Relaxed structures from a DFT study of Te on O's site in ZrO2 (P21/c)

They can include metastable forms and reference structures, such as a clean host or a free molecule. Learned potentials proposed many of the starting structures, and made any amorphous part.

A periodic cell (O95TeZr48), relaxed in HSE06:
144
Lattice="-4.2917 -10.4497 -5.2508 4.2917 -10.4497 5.2508 -11.1685 5.2249 5.2802" pbc="T T T"
Zr -3.356 -10.216 -3.708
O -4.976 -9.11 -2.76
O -4.476 -11.777 -2.518
O -4.52 -6.597 -2.512
O -2.635 -14.784 -1.812
O -2.628 -9.567 -1.823
O -2.671 -4.442 -1.803
O -7.826 -9.647 -1.748
Zr -6.066 -10.671 -1.53
Zr -6.052 -5.419 -1.519
Zr -3.824 -13.257 -1.108
Zr -8.955 -8.064 -1.097
Zr -3.831 -8.062 -1.105
O -2.187 -17.37 -0.754
O -7.247 -12.184 -0.798
O -2.091 -12.176 -0.803
O -12.359 -7.003 -0.787
O -7.237 -6.966 -0.821
O -2.093 -6.982 -0.815
O -0.104 -19.682 -0.12
O -0.239 -14.419 -0.122
O -5.406 -14.339 -0.123
O -10.524 -9.193 -0.083
O -5.392 -9.172 -0.124
O -0.226 -9.215 -0.134
O -10.541 -3.956 -0.094
O -0.16 -4.042 -0.089
O -5.361 -3.944 -0.134
O -4.925 -11.69 0.116
O -4.929 -6.483 0.113
O -10.064 -6.492 0.157
O -3.106 -13.893 0.825
O -8.217 -8.704 0.833
O -3.079 -8.703 0.8
O -8.223 -3.492 0.813
O -3.073 -3.461 0.813
O -13.321 -3.484 0.853
Zr -1.354 -12.866 1.101
Zr -6.48 -12.814 1.102
Zr -11.615 -7.627 1.13
Zr -6.491 -7.617 1.1
Zr -1.371 -7.604 1.103
Zr -11.623 -2.399 1.137
Zr -6.506 -2.373 1.104
Zr -1.327 -2.412 1.075
O -3.312 -18.816 1.197
Zr -1.436 -18.047 1.154
Zr 0.896 -15.49 1.517
Zr 0.908 -10.302 1.454
Zr -9.396 -10.225 1.547
Zr -4.237 -10.22 1.538
Zr -9.392 -5.003 1.547
Zr -4.288 -4.989 1.503
Zr 0.908 -5.013 1.542
Zr -4.247 0.263 1.537
Zr -4.259 -15.389 1.587
O -2.48 -16.411 1.813
O -7.683 -11.326 1.836
O -2.519 -11.301 1.822
O -12.808 -6.111 1.844
O -7.671 -6.099 1.831
O -2.565 -6.072 1.814
O -2.518 -0.88 1.804
O -7.692 -0.896 1.86
O -0.642 -14.366 2.504
O -5.824 -14.298 2.536
O -10.967 -9.129 2.543
O -5.812 -9.093 2.513
O -0.658 -9.038 2.473
O -10.956 -3.893 2.535
O -5.841 -3.867 2.503
O -0.671 -3.85 2.505
O -5.859 1.341 2.562
O -0.266 -11.902 2.675
O -5.352 -6.558 2.739
O -5.364 -17.006 2.796
O -10.523 -11.825 2.775
O -5.354 -11.772 2.752
O -10.497 -6.589 2.775
O -0.284 -6.452 2.757
O -10.502 -1.371 2.785
O -5.359 -1.328 2.767
O -3.478 -9.545 3.44
O -3.547 -4.3 3.416
O -8.67 -14.83 3.469
O -3.497 -14.77 3.47
O -8.643 -9.579 3.452
O -8.646 -4.352 3.469
O -8.627 0.828 3.452
Zr -6.913 -10.661 3.736
Zr -1.74 -10.642 3.728
Zr -12.07 -5.457 3.741
Zr -6.92 -5.446 3.736
Zr -1.873 -5.337 3.73
Zr -6.922 -15.899 3.772
Zr -12.085 -10.685 3.764
Zr -12.071 -0.248 3.753
Zr -6.902 -0.235 3.761
Zr 0.546 -13.31 4.127
Zr -9.795 -13.268 4.199
Zr -4.682 -13.255 4.178
Te 1.397 -10.045 4.213
Zr -9.829 -8.077 4.176
Zr -4.669 -8.042 4.153
Zr -9.837 -2.847 4.196
Zr -4.704 -2.788 4.161
Zr -9.766 2.285 4.196
O 2.495 -12.512 4.336
Zr 0.231 -7.708 4.27
O -2.985 -12.138 4.45
O -8.089 -12.175 4.472
O -8.108 -6.974 4.462
O -2.974 -6.917 4.458
O -8.116 -1.746 4.511
O -6.244 -9.182 5.135
O -6.239 -3.942 5.137
O -1.238 -9.068 5.177
O -10.977 -11.736 5.391
O -5.779 -11.711 5.393
O -0.715 -11.723 5.401
O -10.924 -6.522 5.383
O -5.784 -6.476 5.351
O -0.752 -6.354 5.448
O -10.938 -1.319 5.425
O -5.79 -1.275 5.404
O -10.79 3.905 5.405
O -9.081 -8.733 6.093
O -3.969 -8.685 6.102
O -9.076 -3.536 6.139
O -3.906 -3.48 6.058
O -9.016 1.676 6.089
Zr -7.347 -7.645 6.352
Zr -2.243 -7.628 6.425
Zr -7.36 -2.414 6.387
Zr -5.051 -4.997 6.734
Zr -5.111 -10.242 6.791
O -8.534 -11.344 7.094
O -8.437 -6.088 7.099
O -3.36 -6.057 7.089
O -8.567 -0.931 7.142
O -6.682 -9.165 7.785
O -6.64 -3.942 7.771
O -6.024 -6.713 7.934
Zr -7.337 -5.578 8.994

A periodic cell (O95TeZr48, charge +2), relaxed in HSE06:
144
Lattice="-4.2917 -10.4497 -5.2508 4.2917 -10.4497 5.2508 -11.1685 5.2249 5.2802" pbc="T T T"
Zr -3.353 -10.212 -3.746
O -4.972 -9.154 -2.798
O -4.509 -11.84 -2.52
O -4.506 -6.595 -2.503
O -2.631 -9.558 -1.854
O -2.605 -4.244 -1.858
O -2.6 -14.804 -1.813
O -7.795 -9.597 -1.835
Zr -6.039 -10.659 -1.525
Zr -6.11 -5.494 -1.533
Zr -3.78 -13.299 -1.06
Zr -8.983 -8.063 -1.071
Zr -3.812 -8.054 -1.102
O -2.087 -17.422 -0.801
O -2.095 -12.162 -0.777
O -7.233 -12.138 -0.804
O -12.399 -6.958 -0.77
O -7.264 -6.978 -0.794
O -2.111 -6.928 -0.774
O -5.371 -14.402 -0.111
O -0.22 -14.387 -0.114
O -10.544 -9.185 -0.076
O -5.376 -9.193 -0.143
O -0.222 -9.186 -0.113
O -10.576 -3.965 -0.098
O -5.428 -4.022 -0.106
O -0.242 -3.966 -0.102
O -4.906 -11.708 0.113
O -10.079 -6.512 0.148
O -4.923 -6.52 0.128
O -2.994 -3.52 0.701
O -3.058 -13.938 0.816
O -8.194 -8.746 0.792
O -3.038 -8.739 0.788
O -13.316 -3.492 0.835
O -8.256 -3.545 0.779
Zr -1.36 -18.052 1.107
Zr -6.463 -12.812 1.101
Zr -1.343 -12.835 1.111
Zr -11.642 -7.63 1.138
Zr -6.492 -7.617 1.111
Zr -1.333 -7.635 1.118
Zr -1.198 -2.582 1.203
Zr -11.618 -2.382 1.151
Zr -6.601 -2.415 1.161
Zr -4.261 -15.449 1.547
Zr 0.915 -15.446 1.512
Zr -4.236 -10.224 1.526
Zr 0.928 -10.24 1.506
Zr 0.967 -5.073 1.542
Zr -9.416 -5.023 1.548
Zr -4.234 -5.021 1.532
Zr -9.388 -10.222 1.554
Zr -4.399 0.255 1.611
O -2.513 -16.514 1.812
O -2.536 -11.335 1.846
O -2.595 -1.063 1.765
O -7.692 -11.357 1.859
O -12.854 -6.135 1.86
O -7.697 -6.143 1.857
O -2.523 -6.129 1.851
O -7.731 -0.905 1.888
O -0.697 -14.376 2.497
O -5.83 -14.316 2.516
O -10.963 -9.111 2.543
O -5.803 -9.093 2.503
O -0.599 -9.133 2.53
O -10.964 -3.889 2.545
O -5.785 -3.872 2.5
O -0.616 -3.944 2.546
O -5.886 1.37 2.562
O -5.356 -11.775 2.745
O -5.345 -6.548 2.746
O -5.349 -17.015 2.767
O -10.492 -11.778 2.778
O -0.241 -11.835 2.782
O -10.526 -6.568 2.782
O -0.203 -6.582 2.775
O -10.524 -1.344 2.789
O -5.394 -1.306 2.808
O 1.781 -9.511 3.336
O -8.658 -14.799 3.436
O -3.511 -14.803 3.432
O -8.607 -9.52 3.423
O -3.485 -9.539 3.427
O -8.609 -4.296 3.401
O -3.444 -4.29 3.381
O -8.65 0.875 3.452
Zr -6.897 -10.644 3.731
Zr -6.917 -5.434 3.729
Zr -6.923 -15.895 3.757
Zr -12.045 -10.671 3.774
Zr -1.834 -10.696 3.763
Zr -1.781 -5.457 3.752
Zr -12.08 -5.446 3.755
Zr -12.089 -0.232 3.753
Zr -6.949 -0.221 3.788
Zr 0.299 -13.429 4.139
Zr -4.655 -2.805 4.131
Zr -4.717 -13.295 4.151
Zr -9.737 -13.203 4.179
Zr -9.821 -8.056 4.182
Zr -4.682 -8.045 4.159
Zr 0.449 -8.006 4.203
Zr -9.834 -2.854 4.174
Zr -9.793 2.363 4.175
O -3.044 -12.184 4.452
O -8.084 -12.122 4.512
O -8.148 -6.877 4.534
O -2.987 -6.921 4.481
O -8.141 -1.709 4.505
Te 1.595 -10.991 4.902
O -11.275 -14.357 5.116
O -6.24 -9.164 5.138
O -6.198 -3.939 5.099
O -1.142 -9.173 5.165
O -10.959 3.895 5.335
O -10.928 -11.69 5.397
O -5.78 -11.709 5.4
O -10.931 -6.493 5.425
O -5.782 -6.481 5.355
O -0.648 -6.488 5.37
O -10.936 -1.29 5.42
O -5.787 -1.268 5.401
O -0.868 -11.78 5.468
O -9.039 -8.757 6.043
O -9.011 -3.589 6.033
O -3.862 -3.488 6.009
O -3.927 -8.717 6.071
O -9.072 1.694 6.08
O 1.125 -8.535 6.184
Zr -7.329 -2.381 6.337
Zr -7.341 -7.624 6.363
Zr -2.21 -7.612 6.366
Zr -4.997 -4.992 6.69
Zr -5.117 -10.22 6.795
O -8.562 -11.348 7.139
O -3.337 -6.077 7.075
O -8.529 -0.93 7.126
O -8.517 -6.218 7.293
O -6.571 -3.841 7.68
O -6.681 -9.103 7.791
O -6.047 -6.593 7.944
Zr -7.348 -5.307 8.851

A periodic cell (O95TeZr48, charge +3, net moment 1 μB), relaxed in HSE06:
144
Lattice="-4.2917 -10.4497 -5.2508 4.2917 -10.4497 5.2508 -11.1685 5.2249 5.2802" pbc="T T T"
Zr -3.35 -10.164 -3.604
O -4.955 -9.064 -2.711
O -4.527 -11.76 -2.471
O -4.489 -6.539 -2.484
O -2.555 -4.257 -1.857
O -7.798 -9.539 -1.806
O -2.597 -9.523 -1.803
O -2.678 -14.881 -1.732
Zr -6.072 -10.639 -1.47
Zr -6.066 -5.444 -1.514
Zr -3.811 -13.281 -1.062
Zr -8.971 -8.046 -1.078
Zr -3.828 -8.016 -1.069
O -2.069 -17.485 -0.832
O -7.24 -12.175 -0.783
O -2.09 -12.186 -0.818
O -12.189 -7.045 -0.82
O -7.254 -6.954 -0.801
O -2.105 -6.888 -0.783
O -5.389 -3.951 -0.153
O -0.177 -19.886 -0.108
O -5.386 -14.413 -0.058
O -0.234 -14.449 -0.112
O -10.541 -9.189 -0.075
O -5.382 -9.169 -0.098
O -0.252 -9.204 -0.126
O -10.529 -3.951 -0.089
O -4.919 -11.707 0.148
O -4.942 -6.5 0.133
O -0.403 -4.152 0.112
O -10.01 -6.464 0.155
O -3.057 -13.914 0.835
O -8.226 -8.724 0.815
O -3.067 -8.711 0.808
O -13.384 -3.479 0.842
O -8.191 -3.487 0.805
O -3.176 -3.522 0.796
Zr -1.372 -18.073 1.121
Zr -6.471 -12.838 1.111
Zr -1.332 -12.844 1.104
Zr -6.515 -7.638 1.111
Zr -1.369 -7.611 1.096
Zr -11.674 -2.409 1.129
Zr -6.454 -2.41 1.087
Zr -11.505 -7.611 1.166
Zr -1.589 -2.494 1.338
Zr 0.904 -15.485 1.535
Zr -4.229 -15.433 1.535
Zr -9.399 -10.258 1.548
Zr -4.245 -10.225 1.55
Zr 0.83 -10.224 1.469
Zr -4.3 -5.06 1.55
Zr 0.837 -5.116 1.623
Zr -9.363 -4.975 1.554
Zr -4.272 0.226 1.556
O -2.518 -16.566 1.808
O -7.684 -11.352 1.828
O -2.506 -11.313 1.832
O -12.791 -6.087 1.827
O -7.655 -6.095 1.836
O -7.642 -0.894 1.798
O -2.554 -6.121 1.876
O -2.596 -0.875 1.905
O -5.823 -14.34 2.534
O -0.631 -14.32 2.516
O -10.976 -9.109 2.54
O -5.813 -9.112 2.505
O -0.688 -9.092 2.51
O -10.959 -3.876 2.536
O -5.816 -3.898 2.515
O -5.836 1.366 2.529
O -0.694 -3.884 2.637
O -5.374 -16.991 2.71
O -0.181 -11.79 2.746
O -5.344 -1.354 2.748
O -10.519 -11.794 2.776
O -5.347 -11.8 2.757
O -10.481 -6.58 2.76
O -5.352 -6.59 2.767
O -0.228 -6.566 2.755
O -10.497 -1.336 2.754
O -8.636 -14.801 3.429
O -3.491 -14.798 3.424
O -8.643 -9.582 3.426
O 1.609 -9.556 3.371
O -3.478 -4.307 3.417
O -3.497 -9.555 3.495
O -8.641 -4.355 3.458
O -8.612 0.782 3.463
Zr -6.936 -10.691 3.718
Zr -1.772 -10.672 3.726
Zr -12.052 -5.461 3.749
Zr -6.933 -5.45 3.735
Zr -6.904 -0.253 3.745
Zr -6.857 -15.819 3.761
Zr -12.084 -10.69 3.773
Zr -1.807 -5.432 3.763
Zr -12.04 -0.198 3.767
Zr 0.489 -13.284 4.124
Zr -9.834 -13.305 4.185
Zr -4.655 -13.278 4.158
Zr -9.839 -8.098 4.166
Zr -4.715 -8.052 4.161
Zr 0.46 -8.048 4.152
Zr -9.833 -2.842 4.186
Zr -4.675 -2.822 4.159
O -2.944 -12.181 4.446
O -8.116 -6.985 4.433
O -8.137 -12.195 4.469
O -2.986 -6.937 4.542
O -8.098 -1.76 4.451
O 2.41 -12.155 4.595
O -6.2 -9.232 5.092
O -6.245 -3.943 5.143
O -1.124 -9.157 5.152
Te -10.32 2.952 5.287
O -10.96 -11.79 5.418
O -5.809 -11.782 5.36
O -0.601 -11.702 5.359
O -10.947 -6.515 5.374
O -5.798 -6.495 5.374
O -0.602 -6.489 5.359
O -10.911 -1.344 5.407
O -5.78 -1.284 5.388
O -9.071 -8.773 6.032
O 1.22 -8.744 6.036
O -3.878 -3.534 6.041
O -9.079 -3.514 6.075
O -4.006 -8.642 6.28
Zr -7.422 -7.635 6.311
Zr -2.086 -7.619 6.317
O -9.147 1.853 6.348
Zr -7.381 -2.364 6.356
Zr -5.132 -10.409 6.742
Zr -5.165 -4.91 6.744
O -8.533 -11.334 7.119
O -8.64 -6.156 7.067
O -8.542 -0.841 7.075
O -3.535 -6.281 7.206
O -6.538 -9.053 7.648
O -6.699 -3.839 7.762
O -6.263 -6.434 7.893
Zr -4.71 -7.797 8.141
Zr -7.911 -5.367 8.861

A periodic cell (O95TeZr48, charge +4), relaxed in HSE06:
144
Lattice="-4.2917 -10.4497 -5.2508 4.2917 -10.4497 5.2508 -11.1685 5.2249 5.2802" pbc="T T T"
Zr -3.419 -10.263 -3.729
O -4.901 -9.057 -2.799
O -4.498 -11.795 -2.5
O -4.516 -6.503 -2.535
O -2.565 -14.753 -1.863
O -7.775 -9.508 -1.86
O -2.62 -4.35 -1.832
Zr -6.135 -10.655 -1.583
O -2.689 -9.639 -1.643
Zr -6.082 -5.415 -1.514
Zr -3.834 -7.875 -1.161
Zr -3.861 -13.393 -1.148
Zr -8.975 -8.03 -1.079
O -2.091 -17.381 -0.817
O -7.345 -12.124 -0.812
O -7.235 -6.955 -0.761
O -12.409 -6.931 -0.768
O -2.063 -6.939 -0.835
O -2.215 -12.014 -0.694
O -5.241 -9.232 -0.253
O -0.246 -19.642 -0.13
O -5.404 -14.448 -0.123
O -0.241 -14.386 -0.129
O -10.498 -9.189 -0.089
O -0.229 -9.196 -0.121
O -10.528 -3.998 -0.062
O -0.227 -3.95 -0.101
O -5.38 -3.947 -0.109
O -4.947 -11.859 0.027
O -4.909 -6.495 0.109
Zr -3.392 -10.5 0.172
O -10.07 -6.529 0.151
O -3.036 -13.96 0.771
O -8.126 -8.81 0.8
O -3.003 -8.644 0.794
O -8.167 -3.534 0.827
O -3.054 -3.496 0.809
O -13.383 -3.538 0.901
Zr -6.606 -12.932 0.968
Zr -1.357 -18.049 1.084
Zr -1.283 -12.919 1.12
Zr -11.653 -7.639 1.118
Zr -6.465 -7.62 1.085
Zr -1.308 -7.589 1.096
Zr -6.458 -2.367 1.114
Zr -1.338 -2.398 1.094
Zr -11.667 -2.427 1.172
Zr 0.919 -15.467 1.521
Zr -9.388 -10.234 1.523
Zr 0.916 -10.211 1.525
Zr -9.379 -5.05 1.539
Zr -4.237 -4.993 1.547
Zr 0.932 -5.013 1.51
Zr -4.251 0.262 1.523
Zr -4.239 -15.428 1.556
O -2.556 -16.548 1.843
O -2.457 -11.316 1.834
O -7.671 -6.16 1.828
O -2.524 -6.1 1.826
O -7.675 -0.874 1.823
O -2.531 -0.86 1.795
O -12.833 -6.133 1.913
O -7.374 -11.343 2.017
O -0.658 -14.337 2.513
O -5.71 -14.01 2.538
Te -4.685 -10.554 2.531
O -10.942 -9.116 2.493
O -0.672 -9.11 2.52
O -10.968 -3.912 2.547
O -5.832 -3.868 2.511
O -0.654 -3.9 2.511
O -5.81 1.393 2.534
O -0.173 -11.814 2.745
O -5.92 -9.061 2.729
O -0.193 -6.558 2.746
O -5.364 -1.325 2.734
O -5.37 -16.938 2.785
O -10.463 -11.805 2.758
O -10.47 -6.584 2.751
O -5.358 -6.562 2.767
O -10.501 -1.358 2.77
O 1.645 -9.562 3.422
O -8.657 -4.366 3.433
O -3.494 -4.323 3.43
O -8.643 -14.756 3.451
O -3.496 -14.798 3.463
O -8.741 -9.593 3.47
O -8.643 0.875 3.467
O -3.503 -9.567 3.645
Zr -12.044 -10.681 3.728
Zr -1.783 -5.469 3.713
Zr -11.936 -5.43 3.686
Zr -6.95 -5.446 3.738
Zr -6.922 -0.206 3.74
Zr -6.97 -15.899 3.778
Zr -1.628 -10.667 3.772
Zr -12.046 -0.198 3.752
Zr -7.165 -10.631 3.995
Zr -4.751 -2.842 4.118
Zr -9.886 -13.309 4.2
Zr 0.509 -13.31 4.159
Zr -9.842 -8.03 4.192
Zr 0.484 -8.026 4.156
Zr -9.802 -2.816 4.187
Zr -9.846 2.393 4.184
Zr -4.641 -13.331 4.306
Zr -4.726 -7.905 4.324
O -2.976 -12.138 4.429
O 2.208 -12.192 4.452
O -8.101 -6.976 4.478
O -2.971 -6.944 4.487
O -8.077 -1.74 4.457
O -8.192 -12.21 4.567
O -1.096 -9.173 5.149
O -6.273 -3.967 5.143
O -6.262 -9.185 5.26
O -5.818 -11.759 5.392
O -10.942 -11.714 5.391
O -0.621 -11.707 5.363
O -10.961 -6.511 5.359
O -5.81 -6.482 5.42
O -0.633 -6.49 5.392
O -10.91 -1.263 5.389
O -5.757 -1.267 5.397
O -10.936 3.957 5.406
O 1.234 -8.705 6.037
O -3.975 -3.506 6.026
O -9.073 -8.735 6.072
O -9.072 -3.489 6.074
O -9.059 1.719 6.056
O -3.952 -8.633 6.163
Zr -7.384 -7.619 6.424
Zr -2.191 -7.576 6.401
Zr -7.342 -2.396 6.373
Zr -5.099 -10.223 6.834
Zr -5.148 -5.005 6.835
O -8.526 -11.324 7.093
O -8.563 -6.109 7.104
O -3.371 -6.035 7.1
O -8.519 -0.891 7.095
O -6.68 -9.097 7.826
O -6.694 -3.882 7.787
O -6.227 -6.556 8.029
Zr -7.811 -5.441 9.01

A periodic cell (O95TeZr48, charge +6), relaxed in HSE06:
144
Lattice="-4.2917 -10.4497 -5.2508 4.2917 -10.4497 5.2508 -11.1685 5.2249 5.2802" pbc="T T T"
Zr -3.454 -10.214 -3.72
O -5.002 -9.058 -2.722
O -4.467 -11.808 -2.535
O -4.544 -6.516 -2.533
Zr -8.142 -7.772 -2.329
O -2.463 -14.573 -2.025
O -7.772 -9.654 -1.769
O -2.652 -4.369 -1.821
O -2.805 -9.593 -1.685
Zr -6.057 -10.677 -1.52
Zr -6.032 -5.345 -1.478
Zr -3.902 -13.263 -1.096
O -1.932 -12.317 -1.114
Zr -3.913 -7.972 -1.034
O -7.226 -12.209 -0.81
O -7.158 -6.982 -0.786
O -2.125 -6.984 -0.819
O -2.166 -17.342 -0.696
O -11.642 -6.923 -0.51
O -0.259 -3.97 -0.161
O -0.279 -19.615 -0.097
O -5.39 -14.393 -0.113
O -5.447 -9.178 -0.069
O -0.255 -9.113 -0.06
O -10.427 -4.142 -0.078
O -5.374 -3.93 -0.094
O -0.208 -14.454 -0.024
O -4.888 -11.734 0.088
Te -9.898 -7.624 0.145
O -10.676 -9.323 0.169
O -4.93 -6.461 0.15
O -2.986 -13.978 0.687
O -3.124 -8.661 0.84
O -3.053 -3.473 0.809
O -8.179 -3.419 0.808
O -13.415 -3.475 0.875
Zr -1.27 -12.859 1.048
Zr -1.246 -18.07 1.07
Zr -6.513 -12.816 1.086
O -8.409 -8.605 1.122
Zr -1.396 -7.62 1.127
Zr -11.677 -2.404 1.126
Zr -6.465 -2.375 1.1
Zr -1.334 -2.405 1.076
Zr -6.492 -7.63 1.164
Zr -4.278 -15.361 1.479
Zr -4.25 -10.235 1.521
Zr 0.915 -10.224 1.53
Zr 0.835 -5.09 1.511
Zr -4.241 -4.973 1.548
Zr -4.271 0.069 1.492
Zr 0.899 -15.468 1.566
O -2.477 -11.315 1.667
Zr -9.402 -10.372 1.68
Zr -9.292 -4.821 1.659
O -7.646 -11.301 1.828
O -10.362 -6.826 1.84
O -2.515 -6.063 1.827
O -7.684 -6.043 1.778
O -2.478 -0.857 1.781
O -12.837 -5.931 1.926
O -7.662 -0.868 1.874
O -2.678 -16.723 1.967
Zr -12.459 -7.871 2.165
O -5.815 -14.276 2.493
O -0.687 -14.308 2.525
O -5.847 -9.118 2.544
O -0.66 -9.092 2.506
O -5.816 -3.858 2.53
O -0.628 -3.9 2.534
O -5.683 1.434 2.452
O -10.996 -3.919 2.618
O -5.359 -16.865 2.663
O -5.327 -11.789 2.739
O -0.171 -11.794 2.678
O -5.386 -6.582 2.743
O -5.34 -1.321 2.739
O -10.534 -11.812 2.803
O -10.959 -9.132 2.762
O -0.198 -6.562 2.76
O -10.513 -1.354 2.77
O -3.469 -14.75 3.383
O -3.487 -9.595 3.392
O -8.565 1.015 3.415
O -8.743 -14.874 3.476
O 1.649 -9.548 3.484
O -3.513 -4.352 3.463
O -8.612 -4.268 3.469
Zr -6.98 -15.733 3.582
O -8.66 -9.741 3.599
Zr -1.76 -10.663 3.664
Zr -1.812 -5.452 3.733
Zr -6.879 -5.436 3.744
Zr -12.115 -0.254 3.741
Zr -6.913 -0.206 3.728
Zr -12.072 -10.726 3.808
Zr -6.866 -10.704 3.781
Zr -12.243 -5.186 3.847
Zr 0.497 -13.265 4.141
Zr -4.688 -8.097 4.14
Zr -9.921 2.338 4.128
Zr -9.83 -13.296 4.197
Zr -4.641 -13.253 4.155
Zr 0.417 -8.043 4.159
Zr -9.843 -2.766 4.232
Zr -4.681 -2.828 4.184
Zr -9.706 -8.17 4.304
O -8.044 -12.316 4.436
O -2.941 -12.159 4.429
O 2.231 -12.196 4.428
O -8.109 -6.955 4.434
O -2.973 -6.988 4.423
O -8.141 -1.633 4.504
O -1.058 -9.228 5.098
O -6.247 -9.206 5.173
O -10.924 -6.456 5.247
O -6.262 -3.963 5.151
O -0.616 -11.754 5.326
O -5.783 -11.761 5.398
O -10.916 -11.741 5.39
O -5.794 -6.498 5.367
O -0.662 -6.485 5.37
O -10.978 -1.271 5.394
O -5.778 -1.299 5.402
O -10.882 3.965 5.376
O -3.917 -8.774 6.012
O -9.195 1.735 6.013
O -9.047 -8.71 6.13
O -9.077 -3.482 6.079
O -3.93 -3.496 6.103
O 1.125 -8.608 6.305
Zr -2.277 -7.628 6.317
Zr -7.312 -7.604 6.386
Zr -7.374 -2.391 6.376
Zr -5.104 -10.248 6.798
Zr -5.174 -5.002 6.759
O -8.536 -11.343 7.071
O -3.475 -6.155 7.09
O -8.521 -6.085 7.088
O -8.573 -0.902 7.168
O -6.668 -9.118 7.799
O -6.696 -3.875 7.786
O -6.201 -6.594 8.013
Zr -7.797 -5.434 8.989

A periodic cell (O95TeZr48, charge +7, net moment 1 μB), relaxed in HSE06:
144
Lattice="-4.2917 -10.4497 -5.2508 4.2917 -10.4497 5.2508 -11.1685 5.2249 5.2802" pbc="T T T"
Zr -3.4 -10.256 -3.729
O -4.962 -9.096 -2.718
O -4.458 -11.822 -2.541
O -4.545 -6.535 -2.531
Zr -8.158 -7.806 -2.336
O -2.464 -14.609 -2.028
O -7.768 -9.679 -1.766
O -2.673 -4.381 -1.799
O -2.743 -9.64 -1.714
Zr -6.043 -10.685 -1.533
Zr -6.033 -5.352 -1.483
Zr -3.887 -13.27 -1.109
O -1.909 -12.35 -1.13
Zr -3.859 -8.009 -1.079
O -7.241 -12.199 -0.792
O -7.122 -7.064 -0.816
O -2.109 -7.005 -0.832
O -2.186 -17.379 -0.659
O -0.262 -19.644 -0.085
O -5.374 -14.402 -0.126
O -5.406 -9.182 -0.075
O -0.235 -9.128 -0.102
O -0.292 -4.002 -0.145
O -5.394 -3.941 -0.079
O -0.22 -14.458 -0.019
O -10.579 -6.135 0.049
O -4.883 -11.737 0.075
O -4.894 -6.472 0.136
O -10.598 -9.083 0.277
Te -9.446 -7.575 0.596
O -2.976 -13.985 0.681
O -3.099 -8.681 0.808
O -3.061 -3.478 0.817
O -8.179 -3.416 0.796
O -13.399 -3.475 0.897
Zr -1.234 -18.103 1.091
Zr -1.258 -12.869 1.062
Zr -6.509 -12.802 1.066
Zr -6.334 -7.674 1.12
Zr -1.382 -7.63 1.112
Zr -6.472 -2.357 1.138
Zr -1.336 -2.414 1.087
Zr -11.682 -2.334 1.097
O -8.158 -8.838 1.185
O -8.053 -6.281 1.393
Zr -4.235 -15.376 1.457
Zr -4.204 -10.247 1.525
Zr 0.909 -10.236 1.516
Zr 0.841 -5.107 1.506
Zr -4.243 -4.956 1.549
Zr -9.462 -4.723 1.491
Zr -4.266 0.05 1.501
Zr 0.894 -15.455 1.566
O -2.48 -11.346 1.701
Zr -9.457 -10.47 1.73
O -2.553 -6.106 1.847
O -2.477 -0.878 1.796
O -7.685 -11.381 1.891
O -12.778 -6.022 1.863
O -7.663 -0.843 1.931
O -2.678 -16.735 1.971
Zr -12.407 -7.976 2.189
O -10.279 -7.059 2.312
O -5.691 1.414 2.449
O -5.783 -14.264 2.462
O -0.704 -14.318 2.539
O -5.78 -9.109 2.541
O -0.653 -9.094 2.488
O -5.851 -3.863 2.545
O -0.624 -3.911 2.526
O -11.029 -3.898 2.558
O -5.345 -16.873 2.675
O -5.321 -11.764 2.718
O -0.167 -11.797 2.697
O -5.544 -6.526 2.712
O -10.55 -11.896 2.817
O -10.981 -9.327 2.789
O -0.21 -6.562 2.758
O -10.507 -1.35 2.754
O -5.346 -1.319 2.767
O -3.479 -14.746 3.395
O -3.446 -9.545 3.383
O -8.637 -4.312 3.353
O -3.513 -4.324 3.441
O -8.533 1.113 3.424
O -8.684 -14.902 3.543
O 1.651 -9.541 3.476
Zr -6.825 -15.615 3.564
O -8.654 -9.702 3.607
Zr -1.737 -10.641 3.676
Zr -1.811 -5.45 3.73
Zr -12.13 -0.268 3.734
Zr -12.082 -10.783 3.844
Zr -6.872 -10.667 3.78
Zr -6.923 -5.371 3.826
Zr -12.178 -5.245 3.806
Zr -6.905 -0.128 3.751
Zr -4.597 -13.156 4.129
Zr -10.026 2.308 4.124
Zr -9.809 -13.334 4.223
Zr 0.491 -13.272 4.151
Zr -4.691 -8.074 4.154
Zr 0.417 -8.049 4.16
Zr -9.818 -2.773 4.198
Zr -4.681 -2.83 4.188
Zr -9.741 -8.161 4.278
O 2.233 -12.21 4.435
O -8.111 -6.932 4.432
O -8.098 -12.225 4.465
O -2.932 -12.093 4.486
O -3.029 -6.905 4.49
O -8.144 -1.608 4.51
O -6.197 -14.19 5.107
O -1.049 -9.226 5.099
O -6.255 -9.132 5.163
O -6.264 -3.942 5.168
O -10.941 -6.459 5.287
O -10.927 -11.758 5.404
O -0.612 -11.769 5.351
O -5.763 -11.634 5.376
O -5.789 -6.46 5.387
O -0.673 -6.497 5.375
O -10.966 -1.29 5.386
O -5.813 -1.245 5.41
O -10.876 3.931 5.373
O -3.902 -8.781 5.984
O -9.05 -3.527 6.025
O -9.166 1.734 5.98
O -3.911 -3.541 6.103
O -9.072 -8.68 6.151
O 1.128 -8.633 6.322
Zr -2.28 -7.622 6.34
Zr -7.34 -7.6 6.372
Zr -7.396 -2.413 6.378
Zr -5.097 -10.217 6.801
Zr -5.144 -5.031 6.817
O -8.555 -11.304 7.082
O -8.529 -6.072 7.088
O -8.597 -0.956 7.192
O -3.478 -6.235 7.269
O -6.69 -9.144 7.794
O -6.662 -3.923 7.795
O -6.228 -6.618 8.017
Zr -7.811 -5.438 8.987
